Relaxed structures from a DFT study of Hf(MeCp)2Me(OMe) adsorbed on amorphous HfO2 with 6.7 OH per nm²

They can include metastable forms and reference structures, such as a clean host or a free molecule. Learned potentials proposed many of the starting structures, and made any amorphous part.

A slab (C14H48Hf57O127), relaxed in r2SCAN+rVV10 with the first 98 atoms held:
246
Lattice="15.2472 0 0 -0.319 15.6743 0 0 0 37" pbc="T T F"
H 7.604 2.005 5
H -0.179 9.842 5
O 8.225 2.324 5.655
O 0.442 10.161 5.655
H 1.45 0.731 6.021
H 4.524 0.803 6.006
H 8.914 8.568 6.021
H 11.988 8.641 6.006
O 8.821 7.727 6.479
O 1.038 15.564 6.479
O 3.826 1.022 6.627
O 11.291 8.86 6.627
H 10.919 1.131 6.691
H 3.136 8.968 6.691
O 7.547 5.319 6.869
O -0.236 13.156 6.869
O 5.129 7.232 7.066
O 12.593 15.069 7.066
Hf 7.816 3.453 7.209
H 10.625 4.383 7.22
Hf 0.033 11.29 7.209
H 2.842 12.22 7.22
O 5.897 3.012 7.3
O 10.089 3.586 7.311
O 13.361 10.85 7.3
O 2.306 11.423 7.311
O 10.721 0.922 7.61
Hf 7.031 7.106 7.559
O 2.938 8.759 7.61
Hf 14.495 14.944 7.559
O 2.511 3.734 7.75
O 9.975 11.571 7.75
O 11.856 6.194 7.916
Hf 10.344 7.409 7.914
O 4.073 14.031 7.916
Hf 2.561 15.247 7.914
Hf 4.123 2.649 7.981
H 1.353 7.215 7.958
Hf 11.587 10.486 7.981
H 8.817 15.052 7.958
O 14.827 1.235 8.287
O 7.044 9.072 8.287
O 0.89 6.638 8.578
O 8.354 14.475 8.578
O 14.596 4.25 8.751
Hf 4.214 7.455 8.782
O 6.813 12.088 8.751
Hf 11.678 15.292 8.782
O 8.764 6.704 8.932
O 0.981 14.541 8.932
Hf 10.463 2.474 9.042
Hf 2.68 10.312 9.042
O 3.262 1.059 9.13
O 8.433 2.797 9.117
Hf 1.417 4.688 9.109
O 10.726 8.896 9.13
O 0.65 10.634 9.117
Hf 8.881 12.526 9.109
Hf 13.088 5.505 9.356
O 3.423 5.713 9.389
O 6.07 6.754 9.431
Hf 5.305 13.342 9.356
O 10.887 13.55 9.389
O 13.534 14.591 9.431
O 11.571 4.074 9.567
O 3.788 11.911 9.567
O 12.37 1.489 9.836
Hf 14.381 2.308 9.78
O 4.587 9.326 9.836
Hf 6.598 10.145 9.78
O 4.514 3.097 9.872
O 11.978 10.934 9.872
O 10.217 0.44 9.973
O 13.995 7.212 9.951
O 2.434 8.277 9.973
O 6.212 15.049 9.951
O 1.076 2.909 10.215
O 8.54 10.746 10.215
O 6.831 4.718 10.661
Hf 7.788 6.702 10.7
Hf 0.68 7.495 10.69
O 14.295 12.555 10.661
Hf 0.005 14.54 10.7
Hf 8.144 15.332 10.69
Hf 4.758 4.939 10.828
Hf 12.222 12.776 10.828
Hf 2.804 2.056 10.92
Hf 10.268 9.893 10.92
O 0.854 5.526 10.956
O 8.318 13.363 10.956
O 11.955 6.266 11.061
O 4.172 14.104 11.061
O 10.081 2.694 11.168
Hf 8.046 3.218 11.179
O 13.575 4.257 11.203
O 2.298 10.531 11.168
Hf 0.263 11.055 11.179
O 5.792 12.095 11.203
O 1.737 0.349 11.336
O 14.595 0.889 11.265
O 7.281 1.345 11.332
O 9.202 8.184 11.336
O 6.813 8.723 11.264
O 14.743 9.183 11.33
O 1.409 13.027 11.547
O 3.049 4.079 11.599
Hf 11.31 4.39 11.633
O 9.19 5.188 11.551
O 10.514 11.915 11.602
Hf 3.521 12.232 11.632
Hf 11.38 0.89 11.741
Hf 3.591 8.724 11.74
O 4.588 6.861 11.79
Hf 13.143 7.801 11.772
O 12.055 14.701 11.786
Hf 5.36 15.636 11.777
O 4.22 1.248 12.155
O 11.679 9.078 12.163
O 9.637 0.074 12.467
O 12.136 2.625 12.488
O 1.849 7.91 12.467
O 4.355 10.459 12.474
Hf 14.959 4.73 12.608
O 14.549 6.73 12.608
Hf 7.18 12.568 12.597
O 6.771 14.567 12.608
O 7.346 6.659 12.729
O 14.814 14.496 12.728
O 5.154 4.561 12.922
O 12.615 12.405 12.92
Hf 0.577 0.929 12.992
Hf 8.045 8.766 12.99
O 2.19 2.273 13.235
O 7.884 3.569 13.245
O 9.653 10.109 13.231
O 7.154 10.601 13.249
O 0.102 11.409 13.242
O 14.936 2.766 13.258
O 10.697 4.801 13.529
O 2.911 12.623 13.528
Hf 3.084 4.209 13.585
Hf 10.541 12.048 13.591
Hf 5.474 6.679 13.75
Hf 12.942 14.523 13.748
O 11.826 0.539 13.826
O 1.393 5.272 13.801
Hf 8.738 5.505 13.758
O 4.035 8.377 13.83
O 8.854 13.119 13.793
Hf 0.963 13.345 13.76
H 15.012 7.153 13.921
H 7.234 14.991 13.92
O 5.943 1.386 14.012
O 13.416 9.23 14.013
Hf 13.136 2.313 14.139
O 13.418 4.496 14.088
O 9.443 7.582 14.074
Hf 5.351 10.153 14.12
O 5.644 12.325 14.088
O 1.663 15.418 14.066
Hf 3.677 1.021 14.157
Hf 11.136 8.862 14.17
O 12.247 7.083 14.291
O 4.453 14.913 14.256
O 14.255 0.58 14.396
Hf 6.191 3.41 14.38
Hf 2.201 7.29 14.375
O 6.465 8.415 14.399
Hf 13.653 11.262 14.374
Hf 9.668 15.139 14.373
O 3.739 5.943 14.625
O 11.205 13.786 14.622
O 4.112 3.021 14.828
O 0.139 7.407 14.84
O 11.581 10.862 14.822
O 7.606 15.249 14.84
O 6.817 5.369 14.863
O 14.285 13.207 14.86
Hf 11.885 5.275 15.08
Hf 4.112 13.121 15.08
O 11.996 3.108 15.704
O 9.776 5.308 15.707
O 4.209 10.938 15.685
O 2.007 13.159 15.711
Hf 6.271 0.293 15.807
Hf 13.744 8.164 15.8
H 7.512 11.878 15.796
O 10.117 0.754 15.909
H 11.264 2.516 15.972
O 2.335 8.52 15.958
H 3.467 10.361 15.951
O 4.204 0.819 16.24
O 6.685 2.433 16.163
O 11.686 8.676 16.245
H 7.652 9.197 16.216
O 14.148 10.289 16.164
H 9.369 0.793 16.523
H 9.385 5.76 16.459
H 1.558 8.575 16.536
C 8.155 11.362 16.499
H 1.63 13.641 16.453
O 13.031 6.228 16.602
O 5.305 14.021 16.561
H 4.132 1.686 16.655
H 11.552 9.538 16.66
C 8.225 9.962 16.722
H 8.591 14.016 16.859
H 7.134 2.609 16.992
H 14.618 10.471 16.98
H 10.332 13.709 17.037
H 5.796 13.551 17.277
H 13.373 5.905 17.437
H 5.185 9.059 17.355
C 9.08 12.004 17.36
C 9.341 13.469 17.434
O 7.35 0.399 17.511
O 14.873 8.259 17.485
C 9.188 9.738 17.734
H -0.095 7.499 17.998
H 9.482 8.778 18.129
C 9.711 10.994 18.126
H 7.171 15.294 18.054
H 3.938 11.892 18.244
C 5.492 9.279 18.367
H 2.912 10.469 18.402
H 9.306 13.844 18.46
H 7.136 7.816 18.715
O 6.448 12.777 18.652
Hf 7.283 10.955 18.814
C 3.677 11.063 18.908
H 10.463 11.16 18.882
C 6.504 8.603 19.098
C 4.86 10.21 19.234
H 5.182 14.292 19.253
C 5.84 13.532 19.686
H 3.239 11.481 19.814
H 6.606 14.032 20.286
C 6.547 9.153 20.392
H 5.245 12.903 20.356
C 5.534 10.146 20.471
H 8.976 12.438 20.509
C 8.383 11.533 20.688
H 9.071 10.777 21.079
H 7.22 8.876 21.188
H 5.307 10.743 21.342
H 7.672 11.759 21.49

A slab (C14H48Hf57O127), relaxed in r2SCAN+rVV10 with the first 98 atoms held:
246
Lattice="15.2472 0 0 -0.319 15.6743 0 0 0 37" pbc="T T F"
H 7.604 2.005 5
H -0.179 9.842 5
O 8.225 2.324 5.655
O 0.442 10.161 5.655
H 1.45 0.731 6.021
H 4.524 0.803 6.006
H 8.914 8.568 6.021
H 11.988 8.641 6.006
O 8.821 7.727 6.479
O 1.038 15.564 6.479
O 3.826 1.022 6.627
O 11.291 8.86 6.627
H 10.919 1.131 6.691
H 3.136 8.968 6.691
O 7.547 5.319 6.869
O -0.236 13.156 6.869
O 5.129 7.232 7.066
O 12.593 15.069 7.066
Hf 7.816 3.453 7.209
H 10.625 4.383 7.22
Hf 0.033 11.29 7.209
H 2.842 12.22 7.22
O 5.897 3.012 7.3
O 10.089 3.586 7.311
O 13.361 10.85 7.3
O 2.306 11.423 7.311
O 10.721 0.922 7.61
Hf 7.031 7.106 7.559
O 2.938 8.759 7.61
Hf 14.495 14.944 7.559
O 2.511 3.734 7.75
O 9.975 11.571 7.75
O 11.856 6.194 7.916
Hf 10.344 7.409 7.914
O 4.073 14.031 7.916
Hf 2.561 15.247 7.914
Hf 4.123 2.649 7.981
H 1.353 7.215 7.958
Hf 11.587 10.486 7.981
H 8.817 15.052 7.958
O 14.827 1.235 8.287
O 7.044 9.072 8.287
O 0.89 6.638 8.578
O 8.354 14.475 8.578
O 14.596 4.25 8.751
Hf 4.214 7.455 8.782
O 6.813 12.088 8.751
Hf 11.678 15.292 8.782
O 8.764 6.704 8.932
O 0.981 14.541 8.932
Hf 10.463 2.474 9.042
Hf 2.68 10.312 9.042
O 3.262 1.059 9.13
O 8.433 2.797 9.117
Hf 1.417 4.688 9.109
O 10.726 8.896 9.13
O 0.65 10.634 9.117
Hf 8.881 12.526 9.109
Hf 13.088 5.505 9.356
O 3.423 5.713 9.389
O 6.07 6.754 9.431
Hf 5.305 13.342 9.356
O 10.887 13.55 9.389
O 13.534 14.591 9.431
O 11.571 4.074 9.567
O 3.788 11.911 9.567
O 12.37 1.489 9.836
Hf 14.381 2.308 9.78
O 4.587 9.326 9.836
Hf 6.598 10.145 9.78
O 4.514 3.097 9.872
O 11.978 10.934 9.872
O 10.217 0.44 9.973
O 13.995 7.212 9.951
O 2.434 8.277 9.973
O 6.212 15.049 9.951
O 1.076 2.909 10.215
O 8.54 10.746 10.215
O 6.831 4.718 10.661
Hf 7.788 6.702 10.7
Hf 0.68 7.495 10.69
O 14.295 12.555 10.661
Hf 0.005 14.54 10.7
Hf 8.144 15.332 10.69
Hf 4.758 4.939 10.828
Hf 12.222 12.776 10.828
Hf 2.804 2.056 10.92
Hf 10.268 9.893 10.92
O 0.854 5.526 10.956
O 8.318 13.363 10.956
O 11.955 6.266 11.061
O 4.172 14.104 11.061
O 10.081 2.694 11.168
Hf 8.046 3.218 11.179
O 13.575 4.257 11.203
O 2.298 10.531 11.168
Hf 0.263 11.055 11.179
O 5.792 12.095 11.203
O 6.821 8.714 11.248
O 1.733 0.35 11.338
O 14.589 0.897 11.267
O 7.28 1.347 11.332
O 9.21 8.183 11.335
O 14.745 9.181 11.333
O 9.197 5.185 11.548
O 1.381 13.024 11.54
O 3.05 4.083 11.595
Hf 11.306 4.391 11.633
O 10.511 11.917 11.591
Hf 3.561 12.2 11.642
Hf 11.372 0.891 11.745
O 4.586 6.873 11.792
Hf 13.145 7.8 11.764
Hf 3.611 8.758 11.769
O 12.044 14.702 11.795
Hf 5.355 15.627 11.78
O 4.223 1.254 12.155
O 11.691 9.091 12.156
O 9.627 0.08 12.47
O 12.133 2.625 12.491
O 1.855 7.921 12.47
Hf 14.953 4.727 12.607
O 14.545 6.729 12.603
O 4.365 10.471 12.561
Hf 7.17 12.558 12.608
O 6.774 14.563 12.605
O 7.348 6.643 12.722
O 14.794 14.508 12.727
O 5.149 4.57 12.923
O 12.611 12.401 12.918
Hf 0.565 0.939 12.989
Hf 8.03 8.767 12.977
O 2.18 2.28 13.221
O 7.881 3.579 13.248
O 9.65 10.114 13.232
O 14.925 2.769 13.268
O 7.14 10.598 13.255
O 0.096 11.411 13.25
O 10.693 4.796 13.533
O 2.9 12.713 13.486
Hf 3.074 4.217 13.58
Hf 10.546 12.052 13.574
Hf 5.454 6.684 13.741
Hf 0.942 13.356 13.735
O 11.806 0.543 13.84
O 1.38 5.272 13.789
Hf 8.739 5.508 13.758
O 8.855 13.111 13.789
Hf 12.928 14.532 13.756
H 14.979 7.099 13.933
O 4.04 8.37 13.865
H 7.213 14.95 13.927
O 5.961 1.406 14.007
O 13.415 9.238 14.017
Hf 3.66 1.021 14.145
Hf 13.125 2.319 14.146
O 13.411 4.498 14.094
O 9.449 7.591 14.064
Hf 11.143 8.862 14.146
O 5.649 12.358 14.127
O 1.65 15.437 14.068
O 4.469 14.935 14.234
O 12.249 7.085 14.285
Hf 5.399 10.142 14.281
O 14.242 0.586 14.399
Hf 6.183 3.429 14.377
Hf 2.175 7.305 14.358
O 6.486 8.37 14.361
Hf 13.65 11.273 14.378
Hf 9.651 15.123 14.373
O 3.71 5.948 14.622
O 11.191 13.782 14.625
O 4.104 3.025 14.818
O 11.567 10.868 14.827
O 6.813 5.372 14.875
O 0.103 7.351 14.854
O 14.261 13.216 14.861
O 7.576 15.193 14.857
Hf 11.876 5.281 15.084
Hf 4.069 13.116 15.052
O 3.935 10.982 15.549
H 8.5 10.971 15.609
O 11.991 3.118 15.718
O 9.781 5.338 15.714
H 3.154 10.405 15.682
O 1.954 13.18 15.689
Hf 6.253 0.32 15.773
Hf 13.73 8.163 15.793
O 2.17 8.697 15.817
H 7.353 12.314 15.812
O 10.079 0.667 15.958
H 11.262 2.539 16.007
O 4.189 0.847 16.236
O 6.658 2.439 16.17
H 8.959 8.633 16.24
O 11.674 8.706 16.236
O 14.114 10.295 16.179
C 7.686 11.363 16.229
O 6.603 10.433 16.261
H 1.389 8.724 16.393
H 1.551 13.683 16.402
H 9.311 0.723 16.546
H 9.427 5.843 16.454
H 4.13 1.738 16.601
O 12.992 6.251 16.616
H 5.275 7.297 16.587
H 11.633 9.604 16.585
O 5.153 14.071 16.627
H 7.331 6.614 16.784
H 7.121 2.609 16.994
H 3.995 8.444 17.015
H 14.599 10.479 16.987
C 8.617 8.371 17.228
H 8.081 11.547 17.234
C 4.894 7.943 17.383
O 7.323 0.393 17.498
H 13.232 6.002 17.509
C 7.766 7.284 17.514
O 14.877 8.261 17.473
H 4.929 14.17 17.555
H 10.077 10.716 17.708
H -0.03 7.475 17.904
H 3.941 11.32 17.905
Hf 6.462 9.371 18.027
H 7.244 15.257 17.953
H 4.574 7.266 18.183
C 8.933 9.041 18.439
H 6.305 12.463 18.432
C 9.927 10.143 18.625
H 2.688 9.003 18.745
C 4.627 11.03 18.687
C 7.541 7.271 18.913
H 10.896 9.723 18.912
C 5.877 11.625 18.962
H 6.909 6.577 19.446
H 9.631 10.84 19.411
C 8.263 8.342 19.478
C 4.444 9.931 19.561
C 3.198 9.126 19.702
C 6.498 10.88 19.989
H 3.401 8.136 20.111
H 2.508 9.631 20.383
C 5.614 9.829 20.351
H 7.461 11.084 20.431
H 8.305 8.598 20.527
H 5.788 9.088 21.119

A slab (C14H48Hf57O127), relaxed in r2SCAN+rVV10 with the first 98 atoms held:
246
Lattice="15.2472 0 0 -0.319 15.6743 0 0 0 37" pbc="T T F"
H 7.604 2.005 5
H -0.179 9.842 5
O 8.225 2.324 5.655
O 0.442 10.161 5.655
H 1.45 0.731 6.021
H 4.524 0.803 6.006
H 8.914 8.568 6.021
H 11.988 8.641 6.006
O 8.821 7.727 6.479
O 1.038 15.564 6.479
O 3.826 1.022 6.627
O 11.291 8.86 6.627
H 10.919 1.131 6.691
H 3.136 8.968 6.691
O 7.547 5.319 6.869
O -0.236 13.156 6.869
O 5.129 7.232 7.066
O 12.593 15.069 7.066
Hf 7.816 3.453 7.209
H 10.625 4.383 7.22
Hf 0.033 11.29 7.209
H 2.842 12.22 7.22
O 5.897 3.012 7.3
O 10.089 3.586 7.311
O 13.361 10.85 7.3
O 2.306 11.423 7.311
O 10.721 0.922 7.61
Hf 7.031 7.106 7.559
O 2.938 8.759 7.61
Hf 14.495 14.944 7.559
O 2.511 3.734 7.75
O 9.975 11.571 7.75
O 11.856 6.194 7.916
Hf 10.344 7.409 7.914
O 4.073 14.031 7.916
Hf 2.561 15.247 7.914
Hf 4.123 2.649 7.981
H 1.353 7.215 7.958
Hf 11.587 10.486 7.981
H 8.817 15.052 7.958
O 14.827 1.235 8.287
O 7.044 9.072 8.287
O 0.89 6.638 8.578
O 8.354 14.475 8.578
O 14.596 4.25 8.751
Hf 4.214 7.455 8.782
O 6.813 12.088 8.751
Hf 11.678 15.292 8.782
O 8.764 6.704 8.932
O 0.981 14.541 8.932
Hf 10.463 2.474 9.042
Hf 2.68 10.312 9.042
O 3.262 1.059 9.13
O 8.433 2.797 9.117
Hf 1.417 4.688 9.109
O 10.726 8.896 9.13
O 0.65 10.634 9.117
Hf 8.881 12.526 9.109
Hf 13.088 5.505 9.356
O 3.423 5.713 9.389
O 6.07 6.754 9.431
Hf 5.305 13.342 9.356
O 10.887 13.55 9.389
O 13.534 14.591 9.431
O 11.571 4.074 9.567
O 3.788 11.911 9.567
O 12.37 1.489 9.836
Hf 14.381 2.308 9.78
O 4.587 9.326 9.836
Hf 6.598 10.145 9.78
O 4.514 3.097 9.872
O 11.978 10.934 9.872
O 10.217 0.44 9.973
O 13.995 7.212 9.951
O 2.434 8.277 9.973
O 6.212 15.049 9.951
O 1.076 2.909 10.215
O 8.54 10.746 10.215
O 6.831 4.718 10.661
Hf 7.788 6.702 10.7
Hf 0.68 7.495 10.69
O 14.295 12.555 10.661
Hf 0.005 14.54 10.7
Hf 8.144 15.332 10.69
Hf 4.758 4.939 10.828
Hf 12.222 12.776 10.828
Hf 2.804 2.056 10.92
Hf 10.268 9.893 10.92
O 0.854 5.526 10.956
O 8.318 13.363 10.956
O 11.955 6.266 11.061
O 4.172 14.104 11.061
O 10.081 2.694 11.168
Hf 8.046 3.218 11.179
O 13.575 4.257 11.203
O 2.298 10.531 11.168
Hf 0.263 11.055 11.179
O 5.792 12.095 11.203
O 1.738 0.348 11.339
O 14.597 0.887 11.266
O 7.279 1.346 11.329
O 9.203 8.185 11.338
O 6.814 8.724 11.264
O 14.742 9.186 11.329
O 9.191 5.191 11.547
O 3.053 4.074 11.6
Hf 11.306 4.393 11.634
O 10.514 11.917 11.599
Hf 3.528 12.227 11.633
O 1.407 13.027 11.552
Hf 11.375 0.887 11.742
Hf 3.589 8.725 11.746
O 4.587 6.863 11.793
Hf 13.14 7.799 11.776
O 12.053 14.699 11.792
Hf 5.361 15.639 11.77
O 4.215 1.24 12.164
O 11.686 9.094 12.155
O 9.632 0.073 12.468
O 12.138 2.621 12.478
O 1.848 7.92 12.468
O 4.351 10.46 12.492
Hf 14.964 4.73 12.592
O 14.556 6.73 12.594
Hf 7.175 12.566 12.609
O 6.762 14.566 12.609
O 7.347 6.658 12.729
O 14.812 14.5 12.731
O 5.155 4.562 12.918
O 12.62 12.4 12.922
Hf 0.58 0.93 12.994
Hf 8.04 8.766 12.992
O 2.19 2.272 13.238
O 7.888 3.569 13.242
O 9.652 10.111 13.236
O 0.103 11.408 13.246
O 14.936 2.766 13.251
O 7.148 10.601 13.258
O 10.687 4.775 13.531
O 2.916 12.64 13.53
Hf 3.082 4.207 13.589
Hf 10.55 12.047 13.584
O 11.82 0.541 13.832
O 1.402 5.289 13.757
Hf 8.743 5.508 13.76
Hf 5.475 6.683 13.753
O 4.033 8.375 13.839
O 8.858 13.108 13.801
Hf 0.955 13.343 13.758
Hf 12.941 14.52 13.754
H 15.013 7.146 13.901
H 7.229 14.988 13.921
O 5.955 1.389 14.011
O 13.416 9.228 14.009
Hf 13.135 2.319 14.126
O 13.421 4.497 14.081
O 9.445 7.581 14.066
Hf 5.351 10.147 14.142
O 5.634 12.33 14.094
O 1.663 15.421 14.078
Hf 3.675 1.023 14.169
O 12.236 7.078 14.227
Hf 11.141 8.858 14.154
O 4.464 14.919 14.302
O 14.253 0.584 14.408
Hf 6.192 3.422 14.371
Hf 2.202 7.276 14.377
O 6.469 8.415 14.396
Hf 13.656 11.25 14.381
Hf 9.667 15.127 14.376
O 3.746 5.934 14.626
O 11.205 13.78 14.625
O 4.125 3.023 14.823
O 0.134 7.387 14.826
O 11.58 10.86 14.827
O 7.603 15.241 14.84
O 6.821 5.366 14.861
O 14.284 13.207 14.863
Hf 11.889 5.295 15.073
Hf 4.101 13.111 15.083
O 12.016 3.112 15.706
O 9.789 5.329 15.711
O 4.223 10.947 15.718
O 1.992 13.138 15.708
Hf 6.281 0.323 15.8
Hf 13.746 8.134 15.797
H 14.988 4.578 15.859
O 10.117 0.675 15.962
H 11.279 2.534 15.982
O 2.317 8.447 15.993
H 3.501 10.367 16.023
O 6.676 2.452 16.168
O 11.675 8.665 16.232
O 14.153 10.268 16.169
O 4.229 0.863 16.252
H 0.151 1.926 16.252
C 0.531 4.126 16.441
H 9.416 5.822 16.448
H 9.338 0.736 16.537
H 1.596 13.581 16.463
H 4.156 1.76 16.601
C 0.741 2.743 16.647
O 13.044 6.217 16.56
H 1.543 8.5 16.577
H 11.607 9.542 16.627
O 5.238 14.072 16.609
H 7.16 2.629 16.978
H 14.62 10.451 16.987
C 1.545 4.826 17.137
H 1.653 5.902 17.195
H 13.509 5.86 17.358
O 7.412 0.418 17.483
C 1.879 2.598 17.482
O 14.87 8.186 17.475
H 5.555 13.766 17.46
H 13.429 1.411 17.662
H 4.484 4.253 17.658
H 2.298 1.662 17.821
C 2.402 3.885 17.761
H 14.998 7.369 17.97
H 7.381 15.33 17.988
C 3.703 4.18 18.423
H 11.869 4.19 18.404
C 13.74 1.759 18.636
H 11.085 2.623 18.551
Hf 0.064 3.694 18.843
O 14.273 5.415 18.763
H 0.338 0.571 19.035
H 3.683 5.128 18.96
C 11.73 3.334 19.07
H 3.988 3.394 19.124
H 13.034 6.96 19.325
C 14.867 1.303 19.371
C 13.025 2.683 19.437
C 13.568 6.118 19.773
H 11.204 3.683 19.96
H 1.776 5.398 20.238
H 12.844 5.476 20.282
C 1.343 4.434 20.527
H 14.269 6.507 20.518
C 14.878 1.978 20.607
C 13.748 2.835 20.642
H 2.171 3.79 20.839
H 0.365 1.869 21.389
H 0.721 4.602 21.414
H 13.478 3.486 21.461

A slab (C14H48Hf57O127), relaxed in r2SCAN+rVV10 with the first 98 atoms held:
246
Lattice="15.2472 0 0 -0.319 15.6743 0 0 0 37" pbc="T T F"
H 7.604 2.005 5
H -0.179 9.842 5
O 8.225 2.324 5.655
O 0.442 10.161 5.655
H 1.45 0.731 6.021
H 4.524 0.803 6.006
H 8.914 8.568 6.021
H 11.988 8.641 6.006
O 8.821 7.727 6.479
O 1.038 15.564 6.479
O 3.826 1.022 6.627
O 11.291 8.86 6.627
H 10.919 1.131 6.691
H 3.136 8.968 6.691
O 7.547 5.319 6.869
O -0.236 13.156 6.869
O 5.129 7.232 7.066
O 12.593 15.069 7.066
Hf 7.816 3.453 7.209
H 10.625 4.383 7.22
Hf 0.033 11.29 7.209
H 2.842 12.22 7.22
O 5.897 3.012 7.3
O 10.089 3.586 7.311
O 13.361 10.85 7.3
O 2.306 11.423 7.311
O 10.721 0.922 7.61
Hf 7.031 7.106 7.559
O 2.938 8.759 7.61
Hf 14.495 14.944 7.559
O 2.511 3.734 7.75
O 9.975 11.571 7.75
O 11.856 6.194 7.916
Hf 10.344 7.409 7.914
O 4.073 14.031 7.916
Hf 2.561 15.247 7.914
Hf 4.123 2.649 7.981
H 1.353 7.215 7.958
Hf 11.587 10.486 7.981
H 8.817 15.052 7.958
O 14.827 1.235 8.287
O 7.044 9.072 8.287
O 0.89 6.638 8.578
O 8.354 14.475 8.578
O 14.596 4.25 8.751
Hf 4.214 7.455 8.782
O 6.813 12.088 8.751
Hf 11.678 15.292 8.782
O 8.764 6.704 8.932
O 0.981 14.541 8.932
Hf 10.463 2.474 9.042
Hf 2.68 10.312 9.042
O 3.262 1.059 9.13
O 8.433 2.797 9.117
Hf 1.417 4.688 9.109
O 10.726 8.896 9.13
O 0.65 10.634 9.117
Hf 8.881 12.526 9.109
Hf 13.088 5.505 9.356
O 3.423 5.713 9.389
O 6.07 6.754 9.431
Hf 5.305 13.342 9.356
O 10.887 13.55 9.389
O 13.534 14.591 9.431
O 11.571 4.074 9.567
O 3.788 11.911 9.567
O 12.37 1.489 9.836
Hf 14.381 2.308 9.78
O 4.587 9.326 9.836
Hf 6.598 10.145 9.78
O 4.514 3.097 9.872
O 11.978 10.934 9.872
O 10.217 0.44 9.973
O 13.995 7.212 9.951
O 2.434 8.277 9.973
O 6.212 15.049 9.951
O 1.076 2.909 10.215
O 8.54 10.746 10.215
O 6.831 4.718 10.661
Hf 7.788 6.702 10.7
Hf 0.68 7.495 10.69
O 14.295 12.555 10.661
Hf 0.005 14.54 10.7
Hf 8.144 15.332 10.69
Hf 4.758 4.939 10.828
Hf 12.222 12.776 10.828
Hf 2.804 2.056 10.92
Hf 10.268 9.893 10.92
O 0.854 5.526 10.956
O 8.318 13.363 10.956
O 11.955 6.266 11.061
O 4.172 14.104 11.061
O 10.081 2.694 11.168
Hf 8.046 3.218 11.179
O 13.575 4.257 11.203
O 2.298 10.531 11.168
Hf 0.263 11.055 11.179
O 5.792 12.095 11.203
O 6.827 8.692 11.236
O 1.732 0.352 11.336
O 14.591 0.893 11.267
O 7.277 1.348 11.327
O 9.216 8.178 11.34
O 14.742 9.183 11.33
O 1.4 13.026 11.55
O 3.049 4.077 11.598
Hf 11.303 4.393 11.635
O 9.194 5.18 11.553
O 10.509 11.917 11.591
Hf 3.541 12.221 11.64
Hf 11.374 0.89 11.745
O 4.586 6.862 11.791
Hf 13.143 7.806 11.761
Hf 3.592 8.731 11.751
O 12.048 14.7 11.792
Hf 5.361 15.644 11.762
O 4.205 1.232 12.164
O 11.679 9.079 12.167
O 9.629 0.076 12.469
O 12.13 2.627 12.495
O 1.846 7.913 12.472
O 4.353 10.456 12.504
Hf 14.95 4.734 12.613
O 14.533 6.732 12.614
Hf 7.168 12.57 12.604
O 6.754 14.574 12.612
O 7.351 6.648 12.728
O 14.804 14.499 12.727
O 5.151 4.56 12.92
O 12.611 12.398 12.916
Hf 0.573 0.933 12.993
Hf 8.042 8.761 12.976
O 2.185 2.275 13.244
O 7.884 3.565 13.245
O 9.648 10.111 13.235
O 7.133 10.59 13.16
O 0.097 11.405 13.246
O 14.929 2.77 13.262
O 10.699 4.812 13.535
O 2.911 12.653 13.521
Hf 3.08 4.209 13.585
Hf 10.537 12.05 13.574
Hf 5.47 6.677 13.745
O 11.813 0.54 13.836
O 1.389 5.276 13.8
Hf 8.734 5.502 13.764
O 4.038 8.371 13.841
O 8.848 13.109 13.803
Hf 0.959 13.352 13.751
Hf 12.936 14.525 13.754
H 15 7.157 13.935
H 7.219 14.984 13.935
O 5.931 1.373 14.014
O 13.399 9.232 14.023
Hf 13.131 2.314 14.144
O 13.413 4.497 14.105
O 9.441 7.586 14.082
O 5.623 12.332 14.072
O 1.657 15.419 14.066
Hf 3.675 1.021 14.173
Hf 11.133 8.861 14.17
Hf 5.388 10.153 14.153
O 12.237 7.087 14.338
O 14.248 0.582 14.396
Hf 6.189 3.405 14.378
Hf 2.199 7.292 14.377
O 6.478 8.4 14.373
Hf 13.651 11.267 14.374
O 4.444 14.913 14.352
Hf 9.659 15.127 14.379
O 3.734 5.941 14.629
O 11.195 13.778 14.619
O 4.113 3.025 14.828
O 11.566 10.874 14.827
O 6.813 5.361 14.864
O 0.126 7.411 14.852
O 14.272 13.209 14.859
O 7.593 15.23 14.857
Hf 11.874 5.267 15.099
Hf 4.092 13.087 15.098
H 8.326 10.381 15.618
O 11.993 3.103 15.718
O 9.765 5.302 15.716
O 4.146 10.928 15.669
O 1.981 13.143 15.706
Hf 6.252 0.282 15.816
Hf 13.722 8.159 15.808
H 3.404 10.331 15.896
H 7.38 11.859 15.86
O 10.107 0.673 15.96
H 11.269 2.513 16.005
O 2.322 8.53 15.954
O 6.696 2.422 16.147
H 6.66 10.25 16.215
O 14.122 10.29 16.174
O 4.203 0.847 16.265
O 11.66 8.732 16.269
C 7.575 10.859 16.251
H 9.367 5.727 16.482
H 1.545 8.594 16.529
H 1.593 13.61 16.451
H 9.357 0.712 16.571
O 12.991 6.241 16.633
H 11.623 9.643 16.588
O 5.284 13.984 16.618
H 4.142 1.716 16.676
H 10.38 12.001 16.686
H 8.05 8.157 16.769
H 7.141 2.592 16.981
H 14.601 10.475 16.985
H 8.458 13.799 17.245
H 5.378 7.598 17.255
H 5.758 13.497 17.306
O 7.323 0.412 17.525
H 13.286 5.954 17.498
O 14.843 8.252 17.498
H 5.012 9.306 17.455
C 9.964 12.205 17.662
C 7.98 8.432 17.814
H -0.109 7.484 17.989
C 5.391 8.421 17.973
C 8.96 13.164 17.964
H 7.068 15.395 18.184
H 4.237 11.538 18.327
H 10.109 8.587 18.425
C 6.767 8.613 18.526
Hf 7.953 10.893 18.459
C 9.065 8.669 18.689
H 4.677 8.186 18.763
O 6.225 11.747 18.811
C 10.345 11.584 18.865
H 11.093 10.814 18.979
C 4.892 11.59 19.205
C 8.732 13.152 19.358
H 6.788 14.007 19.693
H 4.746 10.67 19.783
H 4.575 12.438 19.823
C 7.117 8.977 19.85
C 9.559 12.14 19.909
C 8.529 9.013 19.956
C 7.794 14.025 20.122
H 8.149 15.059 20.137
H 6.418 9.187 20.648
H 9.094 9.236 20.848
H 9.62 11.89 20.958
H 7.704 13.692 21.157
